Relaxed crystal structures

CuGa3As2Te2 (P-4m2), relaxed in r2SCAN+rVV10:
{"group": "P-4m2", "cell": {"a": 4.098, "c": 11.733}, "sites": [["Cu", "1a", 0, 0, 0], ["Ga", "1d", 0, 0, 0.5], ["Ga", "2f", 0.5, 0.5, 0.2653], ["As", "2g", 0, 0.5, 0.3822], ["Te", "2g", 0, 0.5, 0.8742]]}

BaGa2As2 (P2/m), relaxed in r2SCAN+rVV10:
{"group": "P2/m", "cell": {"a": 9.833, "b": 4.102, "c": 12.778, "beta": 96.05}, "sites": [["Ba", "1a", 0, 0, 0], ["Ba", "1g", 0.5, 0, 0.5], ["Ba", "2n", 0.1941, 0.5, 0.2806], ["Ga", "2m", 0.1063, 0, 0.5654], ["Ga", "2m", 0.4031, 0, 0.0527], ["Ga", "2n", 0.204, 0.5, 0.8267], ["Ga", "2n", 0.3943, 0.5, 0.7234], ["As", "2m", 0.0656, 0, 0.7595], ["As", "2m", 0.4544, 0, 0.2495], ["As", "2n", 0.2532, 0.5, 0.0228], ["As", "2n", 0.2555, 0.5, 0.5426]]}
